Relaxed structures from a DFT study of Ir(MeCp)(cod) adsorbed on Ir(111) precovered with 0.6 (MeCp) per nm²

They can include metastable forms and reference structures, such as a clean host or a free molecule. Learned potentials proposed many of the starting structures, and made any amorphous part.

A slab (C20H26Ir151), relaxed in rev-vdW-DF2 with the first 100 atoms held:
197
Lattice="13.643 0 0 -6.8215 11.8152 0 0 0 32.5" pbc="T T F"
Ir 1.364 0.788 6
Ir 4.093 0.788 6
Ir 6.821 0.788 6
Ir 9.55 0.788 6
Ir 12.279 0.788 6
Ir 0 3.151 6
Ir 2.729 3.151 6
Ir 5.457 3.151 6
Ir 8.186 3.151 6
Ir 10.914 3.151 6
Ir -1.364 5.514 6
Ir 1.364 5.514 6
Ir 4.093 5.514 6
Ir 6.822 5.514 6
Ir 9.55 5.514 6
Ir -2.729 7.877 6
Ir 0 7.877 6
Ir 2.729 7.877 6
Ir 5.457 7.877 6
Ir 8.186 7.877 6
Ir -4.093 10.24 6
Ir -1.364 10.24 6
Ir 1.364 10.24 6
Ir 4.093 10.24 6
Ir 6.822 10.24 6
Ir 0 0 8.228
Ir 2.729 0 8.228
Ir 5.457 0 8.228
Ir 8.186 0 8.228
Ir 10.914 0 8.228
Ir -1.364 2.363 8.228
Ir 1.364 2.363 8.228
Ir 4.093 2.363 8.228
Ir 6.822 2.363 8.228
Ir 9.55 2.363 8.228
Ir -2.729 4.726 8.228
Ir 0 4.726 8.228
Ir 2.729 4.726 8.228
Ir 5.457 4.726 8.228
Ir 8.186 4.726 8.228
Ir -4.093 7.089 8.228
Ir -1.364 7.089 8.228
Ir 1.364 7.089 8.228
Ir 4.093 7.089 8.228
Ir 6.821 7.089 8.228
Ir -5.457 9.452 8.228
Ir -2.729 9.452 8.228
Ir 0 9.452 8.228
Ir 2.729 9.452 8.228
Ir 5.457 9.452 8.228
Ir 0 1.575 10.456
Ir 2.729 1.575 10.456
Ir 5.457 1.575 10.456
Ir 8.186 1.575 10.456
Ir 10.914 1.575 10.456
Ir -1.364 3.938 10.456
Ir 1.364 3.938 10.456
Ir 4.093 3.938 10.456
Ir 6.822 3.938 10.456
Ir 9.55 3.938 10.456
Ir -2.729 6.301 10.456
Ir 0 6.301 10.456
Ir 2.729 6.301 10.456
Ir 5.457 6.301 10.456
Ir 8.186 6.301 10.456
Ir -4.093 8.665 10.456
Ir -1.364 8.665 10.456
Ir 1.364 8.665 10.456
Ir 4.093 8.665 10.456
Ir 6.821 8.665 10.456
Ir -5.457 11.027 10.456
Ir -2.729 11.027 10.456
Ir 0 11.027 10.456
Ir 2.729 11.027 10.456
Ir 5.457 11.027 10.456
Ir 1.364 0.788 12.684
Ir 4.093 0.788 12.684
Ir 6.821 0.788 12.684
Ir 9.55 0.788 12.684
Ir 12.279 0.788 12.684
Ir 0 3.151 12.684
Ir 2.729 3.151 12.684
Ir 5.457 3.151 12.684
Ir 8.186 3.151 12.684
Ir 10.914 3.151 12.684
Ir -1.364 5.514 12.684
Ir 1.364 5.514 12.684
Ir 4.093 5.514 12.684
Ir 6.822 5.514 12.684
Ir 9.55 5.514 12.684
Ir -2.729 7.877 12.684
Ir 0 7.877 12.684
Ir 2.729 7.877 12.684
Ir 5.457 7.877 12.684
Ir 8.186 7.877 12.684
Ir -4.093 10.24 12.684
Ir -1.364 10.24 12.684
Ir 1.364 10.24 12.684
Ir 4.093 10.24 12.684
Ir 6.822 10.24 12.684
Ir 0.01 0.002 14.899
Ir 2.735 0.016 14.916
Ir 5.454 0.018 14.917
Ir 8.184 0 14.906
Ir -1.357 2.363 14.896
Ir 1.383 2.352 14.923
Ir 4.095 2.359 14.925
Ir 6.805 2.353 14.921
Ir 9.549 2.362 14.898
Ir -2.726 4.723 14.896
Ir 0.009 4.722 14.903
Ir 2.739 4.713 14.912
Ir 5.451 4.713 14.912
Ir 8.181 4.722 14.904
Ir -4.092 7.086 14.897
Ir -1.361 7.086 14.896
Ir 1.368 7.084 14.898
Ir 4.095 7.08 14.893
Ir 6.822 7.085 14.898
Ir -5.453 9.453 14.901
Ir -2.728 9.459 14.907
Ir -0.001 9.454 14.899
Ir 2.729 9.453 14.904
Ir 5.46 9.451 14.899
Ir 4.094 11.813 14.902
Ir -0.023 1.566 17.082
Ir 8.207 1.571 17.078
Ir 10.919 1.589 17.078
Ir -1.371 3.942 17.085
Ir 9.56 3.943 17.085
Ir 1.329 3.96 17.067
Ir 6.861 3.961 17.07
Ir -2.727 6.3 17.084
Ir -0.003 6.303 17.086
Ir 2.724 6.314 17.079
Ir 5.463 6.317 17.082
Ir 8.19 6.305 17.086
Ir -4.094 8.655 17.086
Ir -1.363 8.655 17.084
Ir 1.359 8.656 17.087
Ir 4.096 8.657 17.075
Ir 6.824 8.66 17.088
Ir -5.478 11.008 17.083
Ir -2.729 10.979 17.061
Ir 0.015 11.004 17.077
Ir 2.733 11.023 17.106
Ir 5.462 11.024 17.087
Ir 4.094 3.972 17.161
Ir 2.699 1.569 17.267
Ir 5.489 1.57 17.271
C 4.097 3.402 19.224
H 2.723 10.831 19.215
C 3.352 1.108 19.313
C 4.841 1.108 19.314
C 2.913 2.476 19.267
C 5.281 2.476 19.268
H 5.141 10.787 19.509
H 8.325 0.977 19.643
H 3.643 7.97 19.645
H 1.957 2.817 19.672
H 6.235 2.818 19.677
H 2.777 0.291 19.753
H 5.414 0.29 19.755
H 6.368 8.625 19.951
H 12.33 1.55 20.142
H 3.202 5.185 20.079
H 4.98 5.196 20.06
C 3.151 11.468 20.054
C 4.096 4.556 20.207
C 4.576 11.406 20.239
H 9.733 1.79 20.303
C 9.13 0.873 20.398
C 3.688 8.141 20.723
C 12.21 0.711 20.857
H 6.617 7.131 20.86
H 13.224 0.318 21.045
C 6.297 8.182 20.958
H 4.108 4.176 21.246
H 1.516 8.046 21.335
C 4.905 8.261 21.493
C 2.559 8.173 21.614
H 7.011 8.696 21.616
Ir 3.604 10.16 21.641
H 7.534 0.239 21.719
C 8.52 0.727 21.801
H 10.922 2.042 22.019
C 11.583 1.177 22.184
H 8.342 1.719 22.26
C 2.562 11.677 22.702
C 10.803 0.05 22.865
H 12.374 1.529 22.863
C 3.08 8.405 22.929
C 4.517 8.435 22.852
H 2.022 11.265 23.563
H 5.197 8.587 23.687
H 2.495 8.502 23.841
H 4.394 11.551 23.831

A slab (C20H26Ir151), relaxed in rev-vdW-DF2 with the first 100 atoms held:
197
Lattice="13.643 0 0 -6.8215 11.8152 0 0 0 32.5" pbc="T T F"
Ir 1.364 0.788 6
Ir 4.093 0.788 6
Ir 6.821 0.788 6
Ir 9.55 0.788 6
Ir 12.279 0.788 6
Ir 0 3.151 6
Ir 2.729 3.151 6
Ir 5.457 3.151 6
Ir 8.186 3.151 6
Ir 10.914 3.151 6
Ir -1.364 5.514 6
Ir 1.364 5.514 6
Ir 4.093 5.514 6
Ir 6.822 5.514 6
Ir 9.55 5.514 6
Ir -2.729 7.877 6
Ir 0 7.877 6
Ir 2.729 7.877 6
Ir 5.457 7.877 6
Ir 8.186 7.877 6
Ir -4.093 10.24 6
Ir -1.364 10.24 6
Ir 1.364 10.24 6
Ir 4.093 10.24 6
Ir 6.822 10.24 6
Ir 0 0 8.228
Ir 2.729 0 8.228
Ir 5.457 0 8.228
Ir 8.186 0 8.228
Ir 10.914 0 8.228
Ir -1.364 2.363 8.228
Ir 1.364 2.363 8.228
Ir 4.093 2.363 8.228
Ir 6.822 2.363 8.228
Ir 9.55 2.363 8.228
Ir -2.729 4.726 8.228
Ir 0 4.726 8.228
Ir 2.729 4.726 8.228
Ir 5.457 4.726 8.228
Ir 8.186 4.726 8.228
Ir -4.093 7.089 8.228
Ir -1.364 7.089 8.228
Ir 1.364 7.089 8.228
Ir 4.093 7.089 8.228
Ir 6.821 7.089 8.228
Ir -5.457 9.452 8.228
Ir -2.729 9.452 8.228
Ir 0 9.452 8.228
Ir 2.729 9.452 8.228
Ir 5.457 9.452 8.228
Ir 0 1.575 10.456
Ir 2.729 1.575 10.456
Ir 5.457 1.575 10.456
Ir 8.186 1.575 10.456
Ir 10.914 1.575 10.456
Ir -1.364 3.938 10.456
Ir 1.364 3.938 10.456
Ir 4.093 3.938 10.456
Ir 6.822 3.938 10.456
Ir 9.55 3.938 10.456
Ir -2.729 6.301 10.456
Ir 0 6.301 10.456
Ir 2.729 6.301 10.456
Ir 5.457 6.301 10.456
Ir 8.186 6.301 10.456
Ir -4.093 8.665 10.456
Ir -1.364 8.665 10.456
Ir 1.364 8.665 10.456
Ir 4.093 8.665 10.456
Ir 6.821 8.665 10.456
Ir -5.457 11.027 10.456
Ir -2.729 11.027 10.456
Ir 0 11.027 10.456
Ir 2.729 11.027 10.456
Ir 5.457 11.027 10.456
Ir 1.364 0.788 12.684
Ir 4.093 0.788 12.684
Ir 6.821 0.788 12.684
Ir 9.55 0.788 12.684
Ir 12.279 0.788 12.684
Ir 0 3.151 12.684
Ir 2.729 3.151 12.684
Ir 5.457 3.151 12.684
Ir 8.186 3.151 12.684
Ir 10.914 3.151 12.684
Ir -1.364 5.514 12.684
Ir 1.364 5.514 12.684
Ir 4.093 5.514 12.684
Ir 6.822 5.514 12.684
Ir 9.55 5.514 12.684
Ir -2.729 7.877 12.684
Ir 0 7.877 12.684
Ir 2.729 7.877 12.684
Ir 5.457 7.877 12.684
Ir 8.186 7.877 12.684
Ir -4.093 10.24 12.684
Ir -1.364 10.24 12.684
Ir 1.364 10.24 12.684
Ir 4.093 10.24 12.684
Ir 6.822 10.24 12.684
Ir 0.01 0.002 14.899
Ir 2.735 0.016 14.916
Ir 5.454 0.018 14.917
Ir 8.184 0.001 14.905
Ir -1.357 2.363 14.896
Ir 1.383 2.352 14.923
Ir 4.094 2.359 14.924
Ir 6.805 2.353 14.921
Ir 9.549 2.363 14.898
Ir -2.726 4.723 14.896
Ir 0.009 4.722 14.903
Ir 2.739 4.714 14.912
Ir 5.45 4.713 14.912
Ir 8.181 4.722 14.904
Ir -4.092 7.086 14.897
Ir -1.362 7.086 14.896
Ir 1.367 7.084 14.898
Ir 4.095 7.08 14.894
Ir 6.822 7.085 14.898
Ir -5.453 9.454 14.901
Ir -2.728 9.459 14.907
Ir -0.001 9.454 14.899
Ir 2.729 9.453 14.905
Ir 5.46 9.451 14.899
Ir 4.094 11.813 14.902
Ir -0.024 1.566 17.082
Ir 8.207 1.571 17.078
Ir 10.919 1.589 17.078
Ir -1.371 3.942 17.085
Ir 9.559 3.943 17.085
Ir 1.329 3.96 17.067
Ir 6.861 3.962 17.07
Ir -2.727 6.3 17.084
Ir -0.003 6.303 17.086
Ir 2.724 6.315 17.08
Ir 5.463 6.317 17.082
Ir 8.19 6.305 17.087
Ir -4.094 8.655 17.086
Ir -1.363 8.655 17.084
Ir 1.358 8.656 17.087
Ir 4.096 8.657 17.076
Ir 6.824 8.661 17.088
Ir -5.478 11.008 17.083
Ir -2.729 10.979 17.061
Ir 0.014 11.004 17.076
Ir 2.732 11.023 17.106
Ir 5.462 11.024 17.087
Ir 4.094 3.972 17.161
Ir 2.698 1.569 17.267
Ir 5.489 1.57 17.271
C 4.096 3.403 19.224
H 2.699 10.837 19.208
C 3.351 1.109 19.314
C 4.841 1.109 19.315
C 2.913 2.477 19.267
C 5.28 2.477 19.268
H 5.114 10.823 19.532
H 8.28 0.978 19.611
H 1.957 2.818 19.672
H 6.235 2.818 19.677
H 3.602 7.98 19.66
H 2.777 0.292 19.752
H 5.413 0.29 19.755
H 6.326 8.664 19.951
C 3.111 11.484 20.049
H 3.201 5.185 20.077
H 4.979 5.198 20.06
H 12.263 1.592 20.162
C 4.096 4.557 20.206
H 9.67 1.803 20.294
C 4.534 11.437 20.253
C 9.074 0.881 20.38
C 3.651 8.157 20.736
C 12.145 0.754 20.877
H 6.588 7.173 20.861
C 6.261 8.222 20.959
H 13.162 0.375 21.078
H 4.107 4.177 21.245
H 1.484 8.053 21.36
C 4.87 8.293 21.5
C 2.527 8.19 21.633
H 6.974 8.742 21.614
Ir 3.555 10.184 21.645
H 7.466 0.227 21.675
C 8.443 0.729 21.772
H 10.83 2.073 22.022
C 11.497 1.214 22.196
H 8.244 1.72 22.227
C 2.483 11.692 22.687
C 10.719 0.081 22.87
H 12.276 1.575 22.885
C 3.052 8.437 22.944
C 4.489 8.475 22.859
H 1.936 11.277 23.543
H 5.173 8.637 23.69
H 4.3 11.589 23.841
H 2.471 8.534 23.858

A slab (C20H26Ir151), relaxed in rev-vdW-DF2 with the first 100 atoms held:
197
Lattice="13.643 0 0 -6.8215 11.8152 0 0 0 32.5" pbc="T T F"
Ir 1.364 0.788 6
Ir 4.093 0.788 6
Ir 6.821 0.788 6
Ir 9.55 0.788 6
Ir 12.279 0.788 6
Ir 0 3.151 6
Ir 2.729 3.151 6
Ir 5.457 3.151 6
Ir 8.186 3.151 6
Ir 10.914 3.151 6
Ir -1.364 5.514 6
Ir 1.364 5.514 6
Ir 4.093 5.514 6
Ir 6.822 5.514 6
Ir 9.55 5.514 6
Ir -2.729 7.877 6
Ir 0 7.877 6
Ir 2.729 7.877 6
Ir 5.457 7.877 6
Ir 8.186 7.877 6
Ir -4.093 10.24 6
Ir -1.364 10.24 6
Ir 1.364 10.24 6
Ir 4.093 10.24 6
Ir 6.822 10.24 6
Ir 0 0 8.228
Ir 2.729 0 8.228
Ir 5.457 0 8.228
Ir 8.186 0 8.228
Ir 10.914 0 8.228
Ir -1.364 2.363 8.228
Ir 1.364 2.363 8.228
Ir 4.093 2.363 8.228
Ir 6.822 2.363 8.228
Ir 9.55 2.363 8.228
Ir -2.729 4.726 8.228
Ir 0 4.726 8.228
Ir 2.729 4.726 8.228
Ir 5.457 4.726 8.228
Ir 8.186 4.726 8.228
Ir -4.093 7.089 8.228
Ir -1.364 7.089 8.228
Ir 1.364 7.089 8.228
Ir 4.093 7.089 8.228
Ir 6.821 7.089 8.228
Ir -5.457 9.452 8.228
Ir -2.729 9.452 8.228
Ir 0 9.452 8.228
Ir 2.729 9.452 8.228
Ir 5.457 9.452 8.228
Ir 0 1.575 10.456
Ir 2.729 1.575 10.456
Ir 5.457 1.575 10.456
Ir 8.186 1.575 10.456
Ir 10.914 1.575 10.456
Ir -1.364 3.938 10.456
Ir 1.364 3.938 10.456
Ir 4.093 3.938 10.456
Ir 6.822 3.938 10.456
Ir 9.55 3.938 10.456
Ir -2.729 6.301 10.456
Ir 0 6.301 10.456
Ir 2.729 6.301 10.456
Ir 5.457 6.301 10.456
Ir 8.186 6.301 10.456
Ir -4.093 8.665 10.456
Ir -1.364 8.665 10.456
Ir 1.364 8.665 10.456
Ir 4.093 8.665 10.456
Ir 6.821 8.665 10.456
Ir -5.457 11.027 10.456
Ir -2.729 11.027 10.456
Ir 0 11.027 10.456
Ir 2.729 11.027 10.456
Ir 5.457 11.027 10.456
Ir 1.364 0.788 12.684
Ir 4.093 0.788 12.684
Ir 6.821 0.788 12.684
Ir 9.55 0.788 12.684
Ir 12.279 0.788 12.684
Ir 0 3.151 12.684
Ir 2.729 3.151 12.684
Ir 5.457 3.151 12.684
Ir 8.186 3.151 12.684
Ir 10.914 3.151 12.684
Ir -1.364 5.514 12.684
Ir 1.364 5.514 12.684
Ir 4.093 5.514 12.684
Ir 6.822 5.514 12.684
Ir 9.55 5.514 12.684
Ir -2.729 7.877 12.684
Ir 0 7.877 12.684
Ir 2.729 7.877 12.684
Ir 5.457 7.877 12.684
Ir 8.186 7.877 12.684
Ir -4.093 10.24 12.684
Ir -1.364 10.24 12.684
Ir 1.364 10.24 12.684
Ir 4.093 10.24 12.684
Ir 6.822 10.24 12.684
Ir 1.365 2.362 14.896
Ir 4.094 2.363 14.893
Ir 6.826 2.359 14.898
Ir 9.552 2.356 14.897
Ir 12.278 2.362 14.897
Ir -2.73 4.729 14.899
Ir 0.002 4.729 14.897
Ir 2.728 4.731 14.904
Ir 5.457 4.728 14.896
Ir 8.188 4.727 14.901
Ir -4.092 7.11 14.93
Ir -1.359 7.095 14.897
Ir 1.365 7.109 14.925
Ir 4.089 7.098 14.91
Ir 6.822 7.092 14.892
Ir -2.735 9.449 14.918
Ir 0.018 9.446 14.918
Ir -5.451 9.451 14.909
Ir 2.726 9.454 14.92
Ir 5.446 9.454 14.909
Ir -4.09 11.81 14.889
Ir -1.355 11.811 14.899
Ir 1.384 11.8 14.921
Ir 4.079 11.807 14.919
Ir 6.813 11.813 14.898
Ir 0.004 1.583 17.084
Ir 2.73 1.577 17.085
Ir 5.454 1.579 17.083
Ir 8.182 1.603 17.072
Ir 10.92 1.603 17.085
Ir -1.365 3.938 17.09
Ir 1.362 3.932 17.084
Ir 4.094 3.935 17.083
Ir 6.817 3.933 17.089
Ir 9.549 3.938 17.084
Ir -2.725 6.282 17.076
Ir -0.016 6.278 17.082
Ir 2.729 6.256 17.067
Ir 5.468 6.285 17.079
Ir 8.173 6.282 17.084
Ir 4.12 8.643 17.142
Ir -1.371 8.654 17.072
Ir 6.815 8.65 17.062
Ir -0.037 11.046 17.059
Ir -5.462 11.057 17.065
Ir -2.727 11.05 17.08
Ir 5.495 11.052 17.067
Ir -4.103 8.637 17.239
Ir 1.342 8.653 17.288
Ir 2.736 11.064 17.292
H -3.854 9.77 19.038
C 3.64 8.909 19.188
C 2.247 8.37 19.278
C 1.318 9.466 19.331
C 3.482 10.391 19.275
C -4.3 8.727 19.407
C 2.09 10.749 19.369
H 2.834 1.342 19.482
H -1.483 8.366 19.615
H 7.186 9.415 19.608
H 2.044 7.377 19.682
H 4.28 11.029 19.664
H 4.409 8.436 19.811
H 0.333 9.406 19.796
H 7.398 0.409 19.86
H -1.956 6.692 19.892
H 9.073 0.968 20.083
C 8.044 8.929 20.076
C 8.405 0.1 20.177
H 5 1.283 20.215
C -2.022 7.708 20.32
H 0.961 0.226 20.408
C -3.443 8.127 20.457
C 2.874 1.294 20.594
H -1.591 10.806 20.563
H 2.571 2.303 20.934
C 1.868 0.252 21.028
C 4.311 0.956 21.014
Ir -4.106 10.12 21.207
C -2.318 11.274 21.241
H 1.534 11.623 21.243
H -1.505 7.712 21.293
C 8.068 8.332 21.363
C -4.258 7.85 21.6
H 4.606 1.511 21.92
H 7.234 8.284 22.059
C -5.07 11.616 22.388
H -3.91 7.363 22.509
C -2.5 10.634 22.514
H -1.878 9.751 22.709
H -6.056 11.255 22.701
H 2.892 1.419 23.247
C 2.607 0.389 23.508
C -2.968 11.345 23.768
H 4.673 0.135 24.2
H 2.006 0.461 24.427
H -3.209 10.573 24.516

A slab (C20H26Ir151), relaxed in rev-vdW-DF2 with the first 100 atoms held:
197
Lattice="13.643 0 0 -6.8215 11.8152 0 0 0 32.5" pbc="T T F"
Ir 1.364 0.788 6
Ir 4.093 0.788 6
Ir 6.821 0.788 6
Ir 9.55 0.788 6
Ir 12.279 0.788 6
Ir 0 3.151 6
Ir 2.729 3.151 6
Ir 5.457 3.151 6
Ir 8.186 3.151 6
Ir 10.914 3.151 6
Ir -1.364 5.514 6
Ir 1.364 5.514 6
Ir 4.093 5.514 6
Ir 6.822 5.514 6
Ir 9.55 5.514 6
Ir -2.729 7.877 6
Ir 0 7.877 6
Ir 2.729 7.877 6
Ir 5.457 7.877 6
Ir 8.186 7.877 6
Ir -4.093 10.24 6
Ir -1.364 10.24 6
Ir 1.364 10.24 6
Ir 4.093 10.24 6
Ir 6.822 10.24 6
Ir 0 0 8.228
Ir 2.729 0 8.228
Ir 5.457 0 8.228
Ir 8.186 0 8.228
Ir 10.914 0 8.228
Ir -1.364 2.363 8.228
Ir 1.364 2.363 8.228
Ir 4.093 2.363 8.228
Ir 6.822 2.363 8.228
Ir 9.55 2.363 8.228
Ir -2.729 4.726 8.228
Ir 0 4.726 8.228
Ir 2.729 4.726 8.228
Ir 5.457 4.726 8.228
Ir 8.186 4.726 8.228
Ir -4.093 7.089 8.228
Ir -1.364 7.089 8.228
Ir 1.364 7.089 8.228
Ir 4.093 7.089 8.228
Ir 6.821 7.089 8.228
Ir -5.457 9.452 8.228
Ir -2.729 9.452 8.228
Ir 0 9.452 8.228
Ir 2.729 9.452 8.228
Ir 5.457 9.452 8.228
Ir 0 1.575 10.456
Ir 2.729 1.575 10.456
Ir 5.457 1.575 10.456
Ir 8.186 1.575 10.456
Ir 10.914 1.575 10.456
Ir -1.364 3.938 10.456
Ir 1.364 3.938 10.456
Ir 4.093 3.938 10.456
Ir 6.822 3.938 10.456
Ir 9.55 3.938 10.456
Ir -2.729 6.301 10.456
Ir 0 6.301 10.456
Ir 2.729 6.301 10.456
Ir 5.457 6.301 10.456
Ir 8.186 6.301 10.456
Ir -4.093 8.665 10.456
Ir -1.364 8.665 10.456
Ir 1.364 8.665 10.456
Ir 4.093 8.665 10.456
Ir 6.821 8.665 10.456
Ir -5.457 11.027 10.456
Ir -2.729 11.027 10.456
Ir 0 11.027 10.456
Ir 2.729 11.027 10.456
Ir 5.457 11.027 10.456
Ir 1.364 0.788 12.684
Ir 4.093 0.788 12.684
Ir 6.821 0.788 12.684
Ir 9.55 0.788 12.684
Ir 12.279 0.788 12.684
Ir 0 3.151 12.684
Ir 2.729 3.151 12.684
Ir 5.457 3.151 12.684
Ir 8.186 3.151 12.684
Ir 10.914 3.151 12.684
Ir -1.364 5.514 12.684
Ir 1.364 5.514 12.684
Ir 4.093 5.514 12.684
Ir 6.822 5.514 12.684
Ir 9.55 5.514 12.684
Ir -2.729 7.877 12.684
Ir 0 7.877 12.684
Ir 2.729 7.877 12.684
Ir 5.457 7.877 12.684
Ir 8.186 7.877 12.684
Ir -4.093 10.24 12.684
Ir -1.364 10.24 12.684
Ir 1.364 10.24 12.684
Ir 4.093 10.24 12.684
Ir 6.822 10.24 12.684
Ir 0.009 0.002 14.9
Ir 2.73 0.016 14.924
Ir 5.453 0.01 14.912
Ir 8.183 0.002 14.904
Ir -1.356 2.363 14.896
Ir 1.387 2.356 14.915
Ir 4.091 2.363 14.924
Ir 6.808 2.364 14.909
Ir 9.547 2.364 14.895
Ir -2.727 4.725 14.894
Ir 0.009 4.723 14.904
Ir 2.749 4.709 14.92
Ir 5.442 4.716 14.924
Ir 8.18 4.723 14.904
Ir -4.093 7.089 14.899
Ir -1.363 7.09 14.895
Ir 1.368 7.084 14.9
Ir 4.095 7.079 14.893
Ir 6.822 7.085 14.9
Ir -5.454 9.453 14.901
Ir -2.729 9.458 14.904
Ir -0.001 9.454 14.898
Ir 2.729 9.454 14.905
Ir 5.459 9.452 14.898
Ir 4.095 11.814 14.902
Ir -0.024 1.567 17.078
Ir 5.486 1.555 17.144
Ir 8.2 1.576 17.077
Ir 10.919 1.591 17.073
Ir -1.37 3.942 17.084
Ir 9.554 3.942 17.085
Ir 1.326 3.957 17.058
Ir 6.859 3.961 17.07
Ir -2.726 6.299 17.084
Ir -0.005 6.305 17.082
Ir 2.726 6.327 17.074
Ir 5.461 6.327 17.087
Ir 8.193 6.307 17.086
Ir -4.095 8.653 17.087
Ir -1.363 8.658 17.086
Ir 1.359 8.659 17.088
Ir 4.093 8.661 17.078
Ir 6.822 8.662 17.09
Ir -5.477 11.007 17.088
Ir -2.729 10.98 17.067
Ir 0.006 11.01 17.081
Ir 2.728 11.028 17.101
Ir 5.459 11.026 17.087
Ir 2.704 1.559 17.273
Ir 4.096 3.97 17.299
C 4.992 1.81 19.191
C 3.608 1.251 19.271
C 2.658 2.329 19.328
C 4.812 3.288 19.287
H 2.755 10.968 19.256
C 3.413 3.622 19.379
H 5.167 10.811 19.499
H 3.415 0.25 19.66
H 8.444 1.166 19.667
H 5.598 3.931 19.689
H 3.477 8.13 19.714
H 5.766 1.347 19.817
H 1.665 2.244 19.773
H 1.878 5.074 19.879
H 6.267 8.613 19.937
H 12.496 1.57 20.05
H 3.548 5.65 20.109
C 3.224 11.599 20.072
C 2.89 4.775 20.19
C 4.651 11.478 20.224
H 9.904 1.937 20.257
C 9.267 1.05 20.401
C 12.354 0.757 20.791
H 6.415 7.08 20.802
C 3.573 8.294 20.79
C 6.187 8.152 20.935
H 13.351 0.317 20.966
H 2.846 4.475 21.254
C 4.823 8.334 21.517
H 1.424 8.356 21.482
H 6.961 8.587 21.583
C 2.483 8.413 21.721
Ir 3.656 10.318 21.683
H 7.686 0.535 21.788
C 8.696 0.976 21.826
H 11.158 2.178 21.942
C 11.784 1.289 22.118
H 8.58 1.99 22.258
C 9.542 0.096 22.729
H 12.607 1.625 22.767
C 10.973 0.218 22.852
C 4.498 8.545 22.886
C 3.066 8.62 23.015
H 2.184 11.548 23.614
H 5.217 8.654 23.695
H 4.574 11.727 23.815
H 2.522 8.764 23.945
